Relaxed structures from a DFT study of the B20 CoSi(001) / 7.8 O atoms per nm² / B20 CoSi(001) junction

They can include metastable forms and reference structures, such as a clean host or a free molecule. Learned potentials proposed many of the starting structures, and made any amorphous part.

The stack (Co80O6Si80, net moment 13.7 μB), relaxed in r2SCAN under constraints:
166
Lattice="8.7648 0 0 0 8.7648 0 0 0 37" pbc="T T F"
Si 0.047 0.868 6.547
Si 4.429 0.868 6.547
Co 0.915 3.106 6.5
Co 5.297 3.106 6.5
Si 0.047 5.25 6.547
Si 4.429 5.25 6.547
Co 0.915 7.488 6.5
Co 5.297 7.488 6.5
Co 2.191 0.915 7.415
Co 6.574 0.915 7.415
Si 3.059 3.059 7.368
Si 7.441 3.059 7.368
Co 2.191 5.297 7.415
Co 6.574 5.297 7.415
Si 3.059 7.441 7.368
Si 7.441 7.441 7.368
Co 0 0 8.691
Co 4.382 0 8.691
Si 0.868 2.238 8.738
Si 5.25 2.238 8.738
Co 0 4.382 8.691
Co 4.382 4.382 8.691
Si 0.868 6.621 8.738
Si 5.25 6.621 8.738
Si 2.238 0.047 9.559
Si 6.621 0.047 9.559
Co 3.106 2.191 9.606
Co 7.488 2.191 9.606
Si 2.238 4.429 9.559
Si 6.621 4.429 9.559
Co 3.106 6.574 9.606
Co 7.488 6.574 9.606
Si 0.047 0.868 10.948
Si 4.436 0.871 10.95
Co 0.912 3.112 10.899
Co 5.306 3.118 10.895
Si 0.044 5.258 10.942
Si 4.433 5.258 10.935
Co 0.917 7.49 10.892
Co 5.301 7.492 10.895
Co 2.201 0.906 11.813
Co 6.575 0.915 11.821
Si 3.045 3.045 11.762
Si 7.428 3.05 11.768
Co 2.179 5.3 11.811
Co 6.569 5.305 11.836
Si 3.064 7.436 11.763
Si 7.438 7.45 11.763
Co 4.354 4.357 13.049
Si 0.862 2.207 13.14
Si 5.251 2.241 13.119
Co 8.708 4.38 13.074
Si 5.241 6.622 13.145
Co 4.364 8.756 13.11
Co 8.747 8.76 13.079
Si 0.89 6.627 13.168
Si 2.251 0.013 13.979
Si 6.68 0.079 14.028
Co 3.122 2.126 13.992
Co 7.488 2.194 14.037
Si 2.239 4.419 13.963
Si 6.599 4.479 14.036
Co 3.151 6.49 13.969
Co 7.485 6.588 14.001
Co 5.324 3.071 15.229
Co 0.817 3.161 15.172
Co 5.36 7.541 15.249
Co 0.884 7.573 15.254
Si 4.518 0.943 15.399
Si 0.105 5.372 15.354
Si 0.147 0.952 15.458
Si 4.324 5.503 15.74
Si 7.381 3.192 16.194
O 3.96 3.949 16.274
Co 6.62 5.375 16.285
Si 7.415 7.439 16.301
Co 6.733 0.95 16.396
O 3.895 8.545 16.42
Si 2.493 3.19 16.532
Si 2.481 7.697 16.78
O 3.348 6.225 17.004
O 2.942 1.95 17.486
Co 0.118 2.125 17.52
Co 0.001 4.535 17.505
Co 0.161 8.52 17.534
O 1.908 4.347 17.591
Si 2.631 5.572 18.488
Co 6.69 3.321 18.636
Si 7.333 5.686 18.733
Co 6.519 7.762 18.677
Si 7.326 1.089 18.82
O 3.987 4.623 18.759
Si 2.9 1.113 18.904
Co 2.053 7.752 18.989
Si 4.32 7.835 19.531
Si 0.073 3.355 19.606
Si 4.53 3.367 19.722
Si 8.674 7.755 19.683
Co 0.782 1.137 19.812
Co 5.194 1.198 19.757
Co 5.322 5.618 19.819
Co 0.795 5.554 19.855
Co 3.032 2.143 20.979
Co 7.402 2.104 20.981
Si 6.606 4.242 21.012
Co 3.032 6.524 21.047
Si 6.516 8.628 21.02
Si 2.155 4.247 21.063
Co 7.388 6.513 21.052
Si 2.133 8.653 21.133
Si 0.782 2.081 21.876
Si 5.178 2.054 21.897
Co 4.308 4.315 21.915
Si 0.761 6.463 21.918
Si 5.151 6.473 21.904
Co 8.667 4.299 21.952
Co 4.267 8.701 21.957
Co 8.628 8.703 21.967
Co 2.111 3.389 23.225
Co 6.487 3.395 23.215
Co 2.108 7.769 23.236
Co 6.487 7.777 23.217
Si 2.973 1.262 23.273
Si 7.345 1.262 23.267
Si 2.973 5.622 23.267
Si 7.348 5.626 23.27
Co 0.829 1.204 24.135
Co 5.213 1.202 24.137
Si 4.35 3.441 24.078
Si 8.729 3.439 24.085
Co 0.827 5.588 24.143
Co 5.208 5.585 24.139
Si 4.35 7.819 24.09
Si 8.722 7.824 24.092
Co 3.021 2.12 25.426
Co 7.403 2.12 25.426
Co 3.021 6.502 25.426
Co 7.403 6.502 25.426
Si 2.153 4.264 25.473
Si 6.535 4.264 25.473
Si 2.153 8.646 25.473
Si 6.535 8.646 25.473
Si 0.782 2.073 26.293
Si 5.165 2.073 26.293
Co 4.297 4.311 26.34
Co 8.68 4.311 26.34
Si 0.782 6.455 26.293
Si 5.165 6.455 26.293
Co 4.297 8.694 26.34
Co 8.68 8.694 26.34
Co 2.106 3.396 27.617
Co 6.488 3.396 27.617
Co 2.106 7.779 27.617
Co 6.488 7.779 27.617
Si 2.973 1.252 27.664
Si 7.356 1.252 27.664
Si 2.973 5.635 27.664
Si 7.356 5.635 27.664
Co 0.829 1.205 28.531
Co 5.212 1.205 28.531
Si 4.344 3.444 28.484
Si 8.727 3.444 28.484
Co 0.829 5.588 28.531
Co 5.212 5.588 28.531
Si 4.344 7.826 28.484
Si 8.727 7.826 28.484

One of the parted halves (Co41O5Si40), relaxed in r2SCAN with the first 32 atoms held:
86
Lattice="8.7648 0 0 0 8.7648 0 0 0 37" pbc="T T F"
Si 0.047 0.868 6.547
Si 4.429 0.868 6.547
Co 0.915 3.106 6.5
Co 5.297 3.106 6.5
Si 0.047 5.25 6.547
Si 4.429 5.25 6.547
Co 0.915 7.488 6.5
Co 5.297 7.488 6.5
Co 2.191 0.915 7.415
Co 6.574 0.915 7.415
Si 3.059 3.059 7.368
Si 7.441 3.059 7.368
Co 2.191 5.297 7.415
Co 6.574 5.297 7.415
Si 3.059 7.441 7.368
Si 7.441 7.441 7.368
Co 0 0 8.691
Co 4.382 0 8.691
Si 0.868 2.238 8.738
Si 5.25 2.238 8.738
Co 0 4.382 8.691
Co 4.382 4.382 8.691
Si 0.868 6.621 8.738
Si 5.25 6.621 8.738
Si 2.238 0.047 9.559
Si 6.621 0.047 9.559
Co 3.106 2.191 9.606
Co 7.488 2.191 9.606
Si 2.238 4.429 9.559
Si 6.621 4.429 9.559
Co 3.106 6.574 9.606
Co 7.488 6.574 9.606
Si 0.048 0.865 10.937
Si 4.435 0.868 10.923
Co 0.916 3.103 10.887
Co 5.297 3.102 10.881
Si 0.052 5.248 10.934
Si 4.429 5.245 10.932
Co 0.913 7.483 10.891
Co 5.303 7.48 10.881
Si 7.425 3.068 11.742
Co 2.195 0.908 11.809
Co 6.569 0.923 11.789
Si 3.05 3.039 11.762
Co 2.196 5.273 11.825
Co 6.562 5.306 11.799
Si 3.05 7.414 11.754
Si 7.43 7.441 11.76
Co 4.343 4.353 13.047
Co 4.358 8.741 13.016
Co 8.724 0.01 13.07
Si 0.884 2.229 13.125
Co 8.723 4.387 13.057
Si 0.867 6.597 13.123
Si 5.226 6.607 13.148
Si 5.222 2.22 13.165
Co 7.457 2.24 13.93
Si 2.316 0.014 13.99
Si 6.568 0.091 13.959
Co 3.139 2.104 14.032
Si 6.616 4.461 13.979
Co 3.14 6.499 13.973
Co 7.443 6.617 13.983
Si 2.346 4.366 14.103
Co 0.824 3.137 15.149
Co 0.888 7.522 15.14
Co 5.219 3.249 15.218
Co 5.268 7.527 15.227
Si 0.027 0.978 15.279
Si 0.116 5.262 15.299
Si 4.403 5.344 15.723
Co 6.53 0.972 16.047
Si 4.066 1.268 16.06
Si 7.226 3.074 16.155
Co 6.718 5.338 16.159
Si 7.298 7.579 16.21
O 3.884 8.354 16.47
Si 2.596 7.25 16.578
O 3.361 5.827 16.952
Si 1.483 2.09 17.071
Co 0.255 0.01 17.163
Co 0.135 6.431 17.185
O 3.085 1.835 17.277
Co 8.727 4.117 17.277
O 1.532 7.569 17.848
O 0.86 2.982 18.284

One of the parted halves (Co39OSi40), relaxed in r2SCAN with the first 32 atoms held:
80
Lattice="8.7648 0 0 0 8.7648 0 0 0 37" pbc="T T F"
Co 2.982 2.139 25.39
Co 7.364 2.139 25.39
Si 2.114 4.283 25.437
Si 6.497 4.283 25.437
Co 2.982 6.522 25.39
Co 7.364 6.522 25.39
Si 2.114 8.666 25.437
Si 6.497 8.666 25.437
Si 0.744 2.092 26.258
Si 5.126 2.092 26.258
Co 4.259 4.33 26.305
Co 8.641 4.33 26.305
Si 0.744 6.474 26.258
Si 5.126 6.474 26.258
Co 4.259 8.713 26.305
Co 8.641 8.713 26.305
Si 2.935 1.272 27.628
Si 7.317 1.272 27.628
Co 2.067 3.416 27.581
Co 6.45 3.416 27.581
Si 2.935 5.654 27.628
Si 7.317 5.654 27.628
Co 2.067 7.798 27.581
Co 6.45 7.798 27.581
Si 4.306 3.463 28.449
Si 8.688 3.463 28.449
Si 4.306 7.845 28.449
Si 8.688 7.845 28.449
Co 0.791 1.224 28.496
Co 5.173 1.224 28.496
Co 0.791 5.607 28.496
Co 5.173 5.607 28.496
O 3.334 2.581 17.936
Si 7.273 1.156 18.942
Si 2.805 1.266 18.853
Si 7.269 5.529 18.93
Si 2.879 5.804 18.872
Co 6.5 3.355 18.997
Co 6.445 7.721 18.988
Co 2.023 7.89 18.955
Si 4.233 3.294 19.202
Si 4.235 7.863 19.468
Si 8.744 3.436 19.578
Si 8.636 7.84 19.552
Co 5.018 5.485 19.663
Co 0.792 5.581 19.747
Co 0.717 1.241 19.783
Co 5.158 1.17 19.807
Co 3.004 2.187 20.978
Si 2.142 4.282 20.985
Co 2.983 6.547 21.045
Co 7.358 6.478 21.032
Co 7.38 2.117 21.057
Si 6.472 4.264 21.052
Si 6.497 8.641 21.067
Si 2.101 8.699 21.067
Si 5.118 6.466 21.818
Si 0.754 2.123 21.857
Si 5.117 2.113 21.859
Co 4.232 4.337 21.939
Co 8.628 4.346 21.922
Si 0.738 6.489 21.858
Co 4.227 8.723 21.925
Co 8.623 8.721 21.938
Si 2.937 1.281 23.246
Co 2.076 3.421 23.187
Co 6.449 3.418 23.216
Si 7.31 5.647 23.248
Si 2.927 5.66 23.243
Co 2.064 7.806 23.206
Co 6.441 7.785 23.199
Si 7.31 1.27 23.255
Co 0.795 1.233 24.108
Co 5.171 1.228 24.109
Si 4.308 3.467 24.063
Si 8.692 3.469 24.056
Co 0.792 5.612 24.108
Co 5.171 5.614 24.108
Si 4.306 7.845 24.059
Si 8.686 7.85 24.066

One of the parted halves (Co41O4Si40), relaxed in r2SCAN with the first 32 atoms held:
85
Lattice="8.7648 0 0 0 8.7648 0 0 0 37" pbc="T T F"
Si 0.047 0.868 6.547
Si 4.429 0.868 6.547
Co 0.915 3.106 6.5
Co 5.297 3.106 6.5
Si 0.047 5.25 6.547
Si 4.429 5.25 6.547
Co 0.915 7.488 6.5
Co 5.297 7.488 6.5
Co 2.191 0.915 7.415
Co 6.574 0.915 7.415
Si 3.059 3.059 7.368
Si 7.441 3.059 7.368
Co 2.191 5.297 7.415
Co 6.574 5.297 7.415
Si 3.059 7.441 7.368
Si 7.441 7.441 7.368
Co 0 0 8.691
Co 4.382 0 8.691
Si 0.868 2.238 8.738
Si 5.25 2.238 8.738
Co 0 4.382 8.691
Co 4.382 4.382 8.691
Si 0.868 6.621 8.738
Si 5.25 6.621 8.738
Si 2.238 0.047 9.559
Si 6.621 0.047 9.559
Co 3.106 2.191 9.606
Co 7.488 2.191 9.606
Si 2.238 4.429 9.559
Si 6.621 4.429 9.559
Co 3.106 6.574 9.606
Co 7.488 6.574 9.606
Si 0.046 0.863 10.933
Si 4.437 0.868 10.924
Co 0.916 3.103 10.882
Co 5.299 3.102 10.882
Si 0.051 5.249 10.932
Si 4.432 5.246 10.934
Co 0.914 7.482 10.891
Co 5.305 7.479 10.882
Si 7.421 3.067 11.746
Co 2.196 0.907 11.804
Co 6.566 0.922 11.792
Si 3.054 3.041 11.757
Co 2.198 5.278 11.822
Co 6.56 5.308 11.806
Si 3.051 7.415 11.756
Si 7.427 7.437 11.763
Co 4.35 4.352 13.05
Co 8.712 4.393 13.049
Co 4.362 8.74 13.016
Co 8.727 0.003 13.064
Si 0.874 2.23 13.099
Si 0.867 6.593 13.129
Si 5.222 2.215 13.183
Si 5.231 6.608 13.164
Co 7.453 2.243 13.942
Si 2.321 0.02 13.992
Si 6.572 0.086 13.964
Co 3.131 2.113 14.024
Si 6.614 4.458 14.002
Co 3.145 6.5 13.987
Co 7.447 6.611 13.993
Si 2.343 4.377 14.072
Co 0.836 3.145 15.104
Co 0.895 7.523 15.145
Si 0.043 0.954 15.245
Co 5.206 3.231 15.249
Co 5.264 7.546 15.239
Si 0.113 5.25 15.322
Si 4.392 5.359 15.74
Co 6.561 0.965 16.046
Si 3.941 1.383 16.115
Si 7.229 3.064 16.206
Co 6.708 5.321 16.179
Si 7.299 7.562 16.226
O 3.875 8.446 16.481
Si 2.608 7.304 16.588
O 3.383 5.89 16.983
Si 1.298 2.14 17.071
Co 0.224 0.043 17.176
Co 0.06 4.045 17.231
Co 0.162 6.437 17.203
O 2.92 1.886 17.328
O 1.531 7.609 17.853

One of the parted halves (Co39O2Si40), relaxed in r2SCAN with the first 32 atoms held:
81
Lattice="8.7648 0 0 0 8.7648 0 0 0 37" pbc="T T F"
Co 2.982 2.139 25.39
Co 7.364 2.139 25.39
Si 2.114 4.283 25.437
Si 6.497 4.283 25.437
Co 2.982 6.522 25.39
Co 7.364 6.522 25.39
Si 2.114 8.666 25.437
Si 6.497 8.666 25.437
Si 0.744 2.092 26.258
Si 5.126 2.092 26.258
Co 4.259 4.33 26.305
Co 8.641 4.33 26.305
Si 0.744 6.474 26.258
Si 5.126 6.474 26.258
Co 4.259 8.713 26.305
Co 8.641 8.713 26.305
Si 2.935 1.272 27.628
Si 7.317 1.272 27.628
Co 2.067 3.416 27.581
Co 6.45 3.416 27.581
Si 2.935 5.654 27.628
Si 7.317 5.654 27.628
Co 2.067 7.798 27.581
Co 6.45 7.798 27.581
Si 4.306 3.463 28.449
Si 8.688 3.463 28.449
Si 4.306 7.845 28.449
Si 8.688 7.845 28.449
Co 0.791 1.224 28.496
Co 5.173 1.224 28.496
Co 0.791 5.607 28.496
Co 5.173 5.607 28.496
O 3.312 2.272 17.616
O 3.851 4.752 18.292
Si 4.425 3.169 18.455
Si 7.323 1.136 18.949
Si 2.873 1.2 18.85
Si 7.317 5.523 18.912
Si 2.692 5.787 18.868
Co 2.031 7.858 18.945
Co 6.54 3.295 18.997
Co 6.475 7.755 18.987
Si 4.258 7.866 19.463
Si 0.012 3.415 19.583
Si 8.648 7.84 19.557
Co 0.76 1.219 19.77
Co 5.147 1.222 19.768
Co 0.737 5.567 19.777
Co 5.201 5.598 19.752
Co 2.982 2.164 20.988
Si 6.467 4.232 21.044
Si 2.146 4.263 21.003
Co 2.984 6.518 21.018
Co 7.363 6.497 21.029
Co 7.397 2.105 21.061
Si 2.106 8.681 21.073
Si 6.489 8.663 21.062
Si 5.104 2.138 21.83
Si 5.113 6.48 21.839
Si 0.768 2.11 21.854
Co 4.235 4.342 21.945
Co 8.625 4.337 21.93
Si 0.734 6.482 21.876
Co 4.237 8.728 21.907
Co 8.626 8.718 21.944
Si 2.94 1.283 23.234
Co 2.076 3.418 23.196
Co 6.452 3.418 23.215
Si 2.926 5.658 23.24
Si 7.308 5.652 23.244
Co 2.067 7.803 23.204
Co 6.434 7.795 23.197
Si 7.311 1.27 23.254
Co 0.8 1.232 24.11
Co 5.173 1.231 24.102
Si 4.31 3.467 24.065
Si 8.692 3.466 24.059
Co 0.79 5.611 24.112
Co 5.173 5.616 24.108
Si 8.686 7.85 24.068
Si 4.303 7.851 24.058

One of the parted halves (Co38O3Si40), relaxed in r2SCAN with the first 32 atoms held:
81
Lattice="8.7648 0 0 0 8.7648 0 0 0 37" pbc="T T F"
Si 0.047 0.868 6.547
Si 4.429 0.868 6.547
Co 0.915 3.106 6.5
Co 5.297 3.106 6.5
Si 0.047 5.25 6.547
Si 4.429 5.25 6.547
Co 0.915 7.488 6.5
Co 5.297 7.488 6.5
Co 2.191 0.915 7.415
Co 6.574 0.915 7.415
Si 3.059 3.059 7.368
Si 7.441 3.059 7.368
Co 2.191 5.297 7.415
Co 6.574 5.297 7.415
Si 3.059 7.441 7.368
Si 7.441 7.441 7.368
Co 0 0 8.691
Co 4.382 0 8.691
Si 0.868 2.238 8.738
Si 5.25 2.238 8.738
Co 0 4.382 8.691
Co 4.382 4.382 8.691
Si 0.868 6.621 8.738
Si 5.25 6.621 8.738
Si 2.238 0.047 9.559
Si 6.621 0.047 9.559
Co 3.106 2.191 9.606
Co 7.488 2.191 9.606
Si 2.238 4.429 9.559
Si 6.621 4.429 9.559
Co 3.106 6.574 9.606
Co 7.488 6.574 9.606
Si 0.045 0.863 10.931
Si 4.432 0.864 10.936
Co 0.914 3.101 10.888
Co 5.3 3.101 10.887
Si 0.044 5.243 10.937
Si 4.434 5.25 10.934
Co 0.917 7.481 10.885
Co 5.296 7.482 10.891
Si 7.427 7.445 11.744
Co 2.198 0.917 11.791
Co 6.56 0.918 11.797
Si 3.054 3.054 11.751
Si 7.431 3.061 11.752
Co 2.197 5.289 11.796
Co 6.568 5.302 11.796
Si 3.056 7.437 11.75
Si 0.873 2.218 13.13
Co 4.353 4.359 13.051
Co 8.746 4.367 13.069
Si 0.87 6.598 13.125
Co 4.356 8.75 13.072
Co 8.744 8.756 13.054
Si 5.239 2.228 13.154
Si 5.228 6.589 13.199
Si 6.606 0.047 13.948
Si 2.239 0.052 13.942
Co 3.137 2.138 14.024
Co 7.49 2.22 13.969
Si 2.275 4.427 13.985
Si 6.591 4.474 13.955
Co 3.097 6.531 13.953
Co 7.496 6.621 13.959
Co 0.886 3.119 15.216
Co 5.33 3.113 15.248
Co 0.921 7.519 15.21
Co 5.174 7.549 15.313
Si 0.115 0.901 15.411
Si 0.145 5.297 15.409
Si 4.387 0.896 15.738
Co 6.649 0.946 16.006
Co 6.658 5.403 16.008
Si 7.467 3.187 16.078
Si 2.925 7.223 16.092
Si 7.459 7.578 16.059
Si 2.752 2.723 16.234
O 3.948 3.856 16.638
Si 4.586 5.393 16.653
O 3.345 1.373 17.004
O 3.37 6.257 17.388

One of the parted halves (Co42O3Si40), relaxed in r2SCAN with the first 32 atoms held:
85
Lattice="8.7648 0 0 0 8.7648 0 0 0 37" pbc="T T F"
Co 2.982 2.139 25.39
Co 7.364 2.139 25.39
Si 2.114 4.283 25.437
Si 6.497 4.283 25.437
Co 2.982 6.522 25.39
Co 7.364 6.522 25.39
Si 2.114 8.666 25.437
Si 6.497 8.666 25.437
Si 0.744 2.092 26.258
Si 5.126 2.092 26.258
Co 4.259 4.33 26.305
Co 8.641 4.33 26.305
Si 0.744 6.474 26.258
Si 5.126 6.474 26.258
Co 4.259 8.713 26.305
Co 8.641 8.713 26.305
Si 2.935 1.272 27.628
Si 7.317 1.272 27.628
Co 2.067 3.416 27.581
Co 6.45 3.416 27.581
Si 2.935 5.654 27.628
Si 7.317 5.654 27.628
Co 2.067 7.798 27.581
Co 6.45 7.798 27.581
Si 4.306 3.463 28.449
Si 8.688 3.463 28.449
Si 4.306 7.845 28.449
Si 8.688 7.845 28.449
Co 0.791 1.224 28.496
Co 5.173 1.224 28.496
Co 0.791 5.607 28.496
Co 5.173 5.607 28.496
O 1.299 5.346 17.021
O 3.32 2.328 17.735
Co 0.081 6.675 17.749
Co 0.074 0.189 17.816
Co 8.677 4.337 17.842
Si 2.316 5.72 18.31
O 3.726 4.816 18.366
Si 2.839 1.132 18.796
Si 7.236 1.342 18.754
Si 7.158 5.623 18.777
Co 6.598 7.858 18.792
Si 4.175 3.237 18.882
Co 6.471 3.417 18.922
Co 2.017 7.824 18.921
Si 4.281 7.842 19.443
Si 8.755 3.329 19.731
Co 5.127 5.621 19.705
Si 8.651 7.821 19.745
Co 0.814 1.182 19.847
Co 5.169 1.168 19.751
Co 0.751 5.538 19.87
Co 3.044 2.221 20.89
Co 7.352 2.1 21.045
Si 2.199 4.296 20.987
Si 6.451 4.263 21.011
Co 2.993 6.549 21.025
Co 7.314 6.488 21.035
Si 6.501 8.656 21.006
Si 2.146 8.665 21.085
Si 5.113 2.127 21.824
Si 5.101 6.486 21.832
Si 0.759 2.11 21.881
Co 8.596 4.312 21.935
Co 4.247 4.356 21.946
Si 0.731 6.469 21.905
Co 4.242 8.743 21.921
Co 8.618 8.708 21.953
Si 2.948 1.29 23.239
Si 7.302 1.271 23.247
Co 2.084 3.414 23.18
Co 6.444 3.415 23.203
Si 2.928 5.664 23.238
Si 7.298 5.651 23.243
Co 2.068 7.809 23.212
Co 6.435 7.795 23.187
Co 0.798 1.232 24.107
Co 5.174 1.233 24.107
Si 4.311 3.468 24.062
Si 8.691 3.46 24.062
Co 0.787 5.604 24.111
Co 5.171 5.617 24.114
Si 8.684 7.848 24.075
Si 4.31 7.852 24.061

One of the parted halves (Co38O3Si39), relaxed in r2SCAN with the first 32 atoms held:
80
Lattice="8.7648 0 0 0 8.7648 0 0 0 37" pbc="T T F"
Si 0.047 0.868 6.547
Si 4.429 0.868 6.547
Co 0.915 3.106 6.5
Co 5.297 3.106 6.5
Si 0.047 5.25 6.547
Si 4.429 5.25 6.547
Co 0.915 7.488 6.5
Co 5.297 7.488 6.5
Co 2.191 0.915 7.415
Co 6.574 0.915 7.415
Si 3.059 3.059 7.368
Si 7.441 3.059 7.368
Co 2.191 5.297 7.415
Co 6.574 5.297 7.415
Si 3.059 7.441 7.368
Si 7.441 7.441 7.368
Co 0 0 8.691
Co 4.382 0 8.691
Si 0.868 2.238 8.738
Si 5.25 2.238 8.738
Co 0 4.382 8.691
Co 4.382 4.382 8.691
Si 0.868 6.621 8.738
Si 5.25 6.621 8.738
Si 2.238 0.047 9.559
Si 6.621 0.047 9.559
Co 3.106 2.191 9.606
Co 7.488 2.191 9.606
Si 2.238 4.429 9.559
Si 6.621 4.429 9.559
Co 3.106 6.574 9.606
Co 7.488 6.574 9.606
Si 0.056 0.865 10.923
Si 4.424 0.863 10.94
Co 0.927 3.103 10.888
Co 5.295 3.098 10.878
Si 4.422 5.247 10.934
Si 0.066 5.252 10.937
Co 0.929 7.477 10.888
Co 5.287 7.483 10.891
Si 7.434 3.058 11.725
Si 7.433 7.439 11.729
Co 2.2 0.915 11.792
Co 6.559 0.919 11.778
Si 3.049 3.057 11.772
Co 2.206 5.299 11.848
Co 6.559 5.308 11.774
Si 3.054 7.428 11.775
Co 4.363 4.363 13.04
Co 8.723 4.37 13.039
Co 8.753 8.752 13.028
Si 0.89 2.237 13.141
Co 4.324 8.749 13.092
Si 5.22 2.225 13.159
Si 0.89 6.579 13.165
Si 5.21 6.587 13.176
Si 6.643 0.061 13.897
Co 7.47 2.212 13.917
Si 6.595 4.429 13.888
Co 7.497 6.567 13.915
Si 2.201 0.076 13.96
Co 3.129 2.163 14.007
Co 3.107 6.572 14.128
Si 2.364 4.417 14.163
Co 0.79 3.163 15.145
Co 0.773 7.56 15.215
Co 5.334 7.579 15.179
Co 5.357 3.142 15.262
Si 0.075 0.947 15.392
Si 8.745 5.293 15.422
Si 4.318 0.916 15.646
Co 6.443 5.318 15.936
Co 6.604 0.956 15.961
Si 7.402 7.527 16.043
Si 7.5 3.09 16.082
Si 4.044 5.887 16.063
O 4.753 4.496 16.517
Si 2.44 7.75 16.515
O 3.229 0.387 16.837
O 3.179 6.517 17.333

One of the parted halves (Co42O3Si41), relaxed in r2SCAN with the first 32 atoms held:
86
Lattice="8.7648 0 0 0 8.7648 0 0 0 37" pbc="T T F"
Co 2.982 2.139 25.39
Co 7.364 2.139 25.39
Si 2.114 4.283 25.437
Si 6.497 4.283 25.437
Co 2.982 6.522 25.39
Co 7.364 6.522 25.39
Si 2.114 8.666 25.437
Si 6.497 8.666 25.437
Si 0.744 2.092 26.258
Si 5.126 2.092 26.258
Co 4.259 4.33 26.305
Co 8.641 4.33 26.305
Si 0.744 6.474 26.258
Si 5.126 6.474 26.258
Co 4.259 8.713 26.305
Co 8.641 8.713 26.305
Si 2.935 1.272 27.628
Si 7.317 1.272 27.628
Co 2.067 3.416 27.581
Co 6.45 3.416 27.581
Si 2.935 5.654 27.628
Si 7.317 5.654 27.628
Co 2.067 7.798 27.581
Co 6.45 7.798 27.581
Si 4.306 3.463 28.449
Si 8.688 3.463 28.449
Si 4.306 7.845 28.449
Si 8.688 7.845 28.449
Co 0.791 1.224 28.496
Co 5.173 1.224 28.496
Co 0.791 5.607 28.496
Co 5.173 5.607 28.496
O 1.45 5.359 17.02
O 2.606 2.011 17.453
Si 0.929 2.172 17.682
Co 0.212 6.656 17.714
Co 8.7 0.159 17.761
Co 0.092 4.289 17.789
O 3.747 4.669 18.436
Si 2.401 5.665 18.374
Si 7.146 1.316 18.711
Si 7.241 5.638 18.72
Si 2.967 1.134 18.83
Co 6.524 7.829 18.811
Co 6.549 3.449 18.932
Co 2.057 7.79 18.949
Si 4.294 7.827 19.463
Si 4.347 3.484 19.563
Co 5.104 1.255 19.706
Si 8.745 3.354 19.72
Co 5.2 5.635 19.724
Si 8.647 7.83 19.698
Co 0.827 1.175 19.834
Co 0.769 5.546 19.872
Co 3.008 2.207 20.941
Co 7.354 2.084 21.024
Si 6.515 4.277 21.021
Co 2.989 6.537 21.033
Co 7.332 6.505 21.032
Si 6.476 8.665 20.977
Si 2.145 4.297 21.059
Si 2.136 8.653 21.089
Si 5.107 6.496 21.84
Si 0.752 2.097 21.881
Si 5.125 2.098 21.854
Co 4.267 4.347 21.888
Co 8.619 4.312 21.946
Si 0.726 6.485 21.905
Co 4.244 8.738 21.915
Co 8.604 8.707 21.943
Si 2.94 1.282 23.244
Si 7.303 1.273 23.243
Co 2.078 3.416 23.204
Co 6.444 3.42 23.195
Si 2.935 5.658 23.237
Si 7.305 5.658 23.244
Co 2.065 7.808 23.22
Co 6.435 7.799 23.181
Co 0.792 1.229 24.11
Co 5.171 1.23 24.108
Si 4.308 3.471 24.053
Si 8.69 3.46 24.07
Co 0.789 5.608 24.113
Co 5.167 5.614 24.105
Si 8.681 7.849 24.072
Si 4.307 7.852 24.059

One of the parted halves (Co38O2Si39), relaxed in r2SCAN with the first 32 atoms held:
79
Lattice="8.7648 0 0 0 8.7648 0 0 0 37" pbc="T T F"
Si 0.047 0.868 6.547
Si 4.429 0.868 6.547
Co 0.915 3.106 6.5
Co 5.297 3.106 6.5
Si 0.047 5.25 6.547
Si 4.429 5.25 6.547
Co 0.915 7.488 6.5
Co 5.297 7.488 6.5
Co 2.191 0.915 7.415
Co 6.574 0.915 7.415
Si 3.059 3.059 7.368
Si 7.441 3.059 7.368
Co 2.191 5.297 7.415
Co 6.574 5.297 7.415
Si 3.059 7.441 7.368
Si 7.441 7.441 7.368
Co 0 0 8.691
Co 4.382 0 8.691
Si 0.868 2.238 8.738
Si 5.25 2.238 8.738
Co 0 4.382 8.691
Co 4.382 4.382 8.691
Si 0.868 6.621 8.738
Si 5.25 6.621 8.738
Si 2.238 0.047 9.559
Si 6.621 0.047 9.559
Co 3.106 2.191 9.606
Co 7.488 2.191 9.606
Si 2.238 4.429 9.559
Si 6.621 4.429 9.559
Co 3.106 6.574 9.606
Co 7.488 6.574 9.606
Si 0.049 0.863 10.926
Si 4.427 0.867 10.941
Co 0.923 3.102 10.884
Co 5.29 3.104 10.885
Si 0.055 5.246 10.93
Si 4.422 5.246 10.938
Co 0.921 7.477 10.886
Co 5.287 7.486 10.889
Si 7.43 3.063 11.732
Si 7.428 7.439 11.738
Co 2.195 0.909 11.795
Co 6.562 0.916 11.788
Si 3.051 3.048 11.771
Co 2.202 5.28 11.826
Co 6.556 5.306 11.791
Si 3.055 7.432 11.762
Co 8.735 4.375 13.041
Co 8.748 8.743 13.039
Si 0.881 2.228 13.127
Co 4.343 4.372 13.073
Si 0.87 6.579 13.124
Si 5.229 6.614 13.148
Co 4.352 8.762 13.097
Si 5.24 2.255 13.154
Si 6.623 0.091 13.935
Co 7.497 2.224 13.903
Si 6.618 4.447 13.944
Si 2.22 0.063 13.956
Co 3.113 2.154 14.019
Co 3.124 6.515 14.009
Co 7.479 6.61 13.957
Si 2.291 4.375 14.082
Co 0.784 3.113 15.162
Co 5.268 3.212 15.249
Co 0.878 7.492 15.182
Co 5.319 7.541 15.239
Si 0.117 0.885 15.373
Si 0.093 5.279 15.383
Si 4.405 0.974 15.487
Si 4.396 5.299 15.728
Co 6.656 0.998 15.984
Si 7.41 3.188 16.049
Co 6.656 5.365 16.024
Si 7.478 7.563 16.077
Si 2.767 7.173 16.201
O 3.858 8.437 16.51
O 3.376 5.839 16.985
